Relaxed structures: Fm-3m Ni(100) on Pnma Ba3GeO(010)

9 cells of Ni(100) on 1 of Ba3GeO(010), with [01-1] along [001]; the film is strained by +3.1% and +2.0% in the plane and −2.8% along its normal. The learned potential PET-MAD placed the film on the substrate, for up to three pairs of terminations. DFT then relaxed up to 6 Å on each side of the interface, with the rest of the substrate held and the rest of the film rigid, and the same atoms of each slab alone.

The interface (Ba30Ge10Ni63O10), relaxed in r2SCAN+rVV10:
113
Lattice="7.5074 0 0 0 7.5859 0 0 0 51.2" pbc="T T F"
O 4.145 3.684 6.599
Ba 5.199 1.669 6.661
Ba 5.694 5.381 6.769
Ba 2.91 3.92 8.739
Ba 0.664 0.147 8.92
Ge 7.208 3.423 8.897
Ge 3.862 7.307 8.996
Ba 5.843 5.399 11.127
Ba 5.333 1.646 11.151
O 0.057 7.572 11.481
O 3.684 3.782 11.576
Ba 1.61 2.164 11.972
Ba 2.143 5.957 11.972
Ge 3.682 0.236 14.244
Ba 4.296 3.687 14.244
Ge 0.071 4.029 14.244
Ba 6.965 7.48 14.244
Ba 1.61 2.164 16.517
Ba 2.143 5.957 16.517
O 0 0 16.919
O 3.754 3.793 16.919
Ba 5.364 1.629 17.322
Ba 5.897 5.422 17.322
Ba 0.542 0.106 19.595
Ge 7.436 3.557 19.595
Ba 3.212 3.899 19.595
Ge 3.825 7.35 19.595
Ba 5.364 1.629 21.867
Ba 5.897 5.422 21.867
O 0 0 22.27
O 3.754 3.793 22.27
Ba 1.61 2.164 22.673
Ba 2.143 5.957 22.673
Ge 3.682 0.236 24.945
Ba 4.296 3.687 24.945
Ge 0.071 4.029 24.945
Ba 6.965 7.48 24.945
Ba 1.61 2.164 27.218
Ba 2.143 5.957 27.218
O 7.408 0.16 27.309
O 3.858 3.953 27.313
Ba 5.465 1.936 27.983
Ba 5.799 5.731 27.98
Ge 0.042 3.768 29.895
Ge 3.725 7.552 29.909
Ba 1.972 1.92 31.846
Ba 1.951 5.536 31.852
Ba 5.578 1.952 31.974
Ba 5.523 5.568 31.975
O 3.747 3.729 32.291
Ni 3.724 3.719 34.249
Ni 3.727 1.14 34.569
Ni 1.209 1.167 34.602
Ni 6.248 1.162 34.628
Ni 1.182 3.714 34.556
Ni 6.274 3.717 34.583
Ni 1.21 6.26 34.608
Ni 3.724 6.288 34.576
Ni 6.25 6.261 34.633
Ni 2.497 2.475 36.128
Ni 4.952 2.474 36.135
Ni 2.497 4.951 36.132
Ni 4.952 4.953 36.139
Ni 7.49 2.448 36.207
Ni 7.491 4.977 36.21
Ni 2.472 7.509 36.208
Ni 4.975 7.507 36.215
Ni 7.489 7.508 36.25
Ni 1.241 1.201 37.876
Ni 3.727 1.2 37.864
Ni 6.218 1.202 37.873
Ni 1.239 3.713 37.865
Ni 3.728 3.713 37.859
Ni 6.22 3.713 37.862
Ni 1.241 6.228 37.876
Ni 3.727 6.228 37.864
Ni 6.218 6.227 37.873
Ni 2.477 2.449 39.542
Ni 4.98 2.449 39.542
Ni 7.482 2.449 39.542
Ni 2.477 4.978 39.542
Ni 4.98 4.978 39.542
Ni 7.482 4.978 39.542
Ni 2.477 7.507 39.542
Ni 4.98 7.507 39.542
Ni 7.482 7.507 39.542
Ni 1.226 1.185 41.228
Ni 3.729 1.185 41.228
Ni 6.231 1.185 41.228
Ni 1.226 3.714 41.228
Ni 3.729 3.714 41.228
Ni 6.231 3.714 41.228
Ni 1.226 6.242 41.228
Ni 3.729 6.242 41.228
Ni 6.231 6.242 41.228
Ni 2.477 2.449 42.914
Ni 4.98 2.449 42.914
Ni 7.482 2.449 42.914
Ni 2.477 4.978 42.914
Ni 4.98 4.978 42.914
Ni 7.482 4.978 42.914
Ni 2.477 7.507 42.914
Ni 4.98 7.507 42.914
Ni 7.482 7.507 42.914
Ni 1.226 1.185 44.6
Ni 3.729 1.185 44.6
Ni 6.231 1.185 44.6
Ni 1.226 3.714 44.6
Ni 3.729 3.714 44.6
Ni 6.231 3.714 44.6
Ni 1.226 6.242 44.6
Ni 3.729 6.242 44.6
Ni 6.231 6.242 44.6

The strained slab of Fm-3m Ni(100) alone (Ni63), relaxed in r2SCAN+rVV10:
63
Lattice="7.5074 0 0 0 7.5859 0 0 0 24" pbc="T T F"
Ni 1.228 1.185 7.009
Ni 3.73 1.185 7.009
Ni 6.233 1.185 7.009
Ni 1.228 3.714 7.009
Ni 3.73 3.714 7.009
Ni 6.233 3.714 7.009
Ni 1.228 6.243 7.009
Ni 3.73 6.243 7.009
Ni 6.233 6.243 7.009
Ni 2.479 2.45 8.623
Ni 4.982 2.45 8.623
Ni 7.484 2.45 8.623
Ni 2.479 4.978 8.623
Ni 4.982 4.978 8.623
Ni 7.484 4.978 8.623
Ni 2.479 7.507 8.623
Ni 4.982 7.507 8.623
Ni 7.484 7.507 8.623
Ni 1.228 1.185 10.322
Ni 3.73 1.185 10.322
Ni 6.233 1.185 10.322
Ni 1.228 3.714 10.322
Ni 3.73 3.714 10.322
Ni 6.233 3.714 10.322
Ni 1.228 6.243 10.322
Ni 3.73 6.243 10.322
Ni 6.233 6.243 10.322
Ni 2.479 2.45 12
Ni 4.982 2.45 12
Ni 7.484 2.45 12
Ni 2.479 4.978 12
Ni 4.982 4.978 12
Ni 7.484 4.978 12
Ni 2.479 7.507 12
Ni 4.982 7.507 12
Ni 7.484 7.507 12
Ni 1.228 1.185 13.686
Ni 3.73 1.185 13.686
Ni 6.233 1.185 13.686
Ni 1.228 3.714 13.686
Ni 3.73 3.714 13.686
Ni 6.233 3.714 13.686
Ni 1.228 6.243 13.686
Ni 3.73 6.243 13.686
Ni 6.233 6.243 13.686
Ni 2.479 2.45 15.372
Ni 4.982 2.45 15.372
Ni 7.484 2.45 15.372
Ni 2.479 4.978 15.372
Ni 4.982 4.978 15.372
Ni 7.484 4.978 15.372
Ni 2.479 7.507 15.372
Ni 4.982 7.507 15.372
Ni 7.484 7.507 15.372
Ni 1.228 1.185 17.057
Ni 3.73 1.185 17.057
Ni 6.233 1.185 17.057
Ni 1.228 3.714 17.057
Ni 3.73 3.714 17.057
Ni 6.233 3.714 17.057
Ni 1.228 6.243 17.057
Ni 3.73 6.243 17.057
Ni 6.233 6.243 17.057
